Relaxed structures: MgCl2 on WSe2

In the stack, the two sheets are strained by up to about 3% to share a cell.

The stack (Cl14Mg7Se18W9), relaxed in r2SCAN+rVV10:
48
Lattice="9.7473 0 0 -4.8736 8.4414 0 0 0 23.633" pbc="T T F"
Se 0 1.876 6.975
Se 3.251 1.877 6.975
Se 6.499 1.876 6.975
Se -1.626 4.689 6.973
Se 1.626 4.688 6.974
Se 4.873 4.689 6.975
Se -3.249 7.505 6.974
Se 0.002 7.504 6.972
Se 3.251 7.503 6.975
W 0 0 8.664
W 3.251 0.001 8.661
W 6.5 0 8.662
W -1.624 2.814 8.663
W 1.625 2.812 8.664
W 4.875 2.814 8.665
W -3.25 5.629 8.661
W 0 5.627 8.658
W 3.249 5.627 8.664
Se -1.626 4.693 10.346
Se 1.622 4.687 10.349
Se -3.246 7.506 10.349
Se 0.003 7.501 10.344
Se -0.001 1.877 10.354
Se 3.252 1.875 10.353
Se 6.5 1.875 10.353
Se 4.874 4.691 10.354
Se 3.25 7.501 10.353
Cl 7.97 0.575 13.906
Cl 1.703 1.779 13.913
Cl 5.178 2.98 13.904
Cl -1.076 4.19 13.918
Cl 2.402 5.401 13.912
Cl 5.875 6.596 13.918
Cl -0.388 7.808 13.923
Mg 7.272 2.583 15.245
Mg 0.312 0.177 15.27
Mg 3.79 1.366 15.27
Mg 0.999 3.799 15.271
Mg 4.475 4.979 15.268
Mg -1.786 6.205 15.272
Mg 1.713 7.403 15.272
Cl 5.883 0.976 16.612
Cl -0.388 2.181 16.613
Cl 3.093 3.382 16.614
Cl 6.574 4.59 16.61
Cl 0.311 5.801 16.617
Cl 3.794 7.002 16.616
Cl -2.477 8.211 16.619
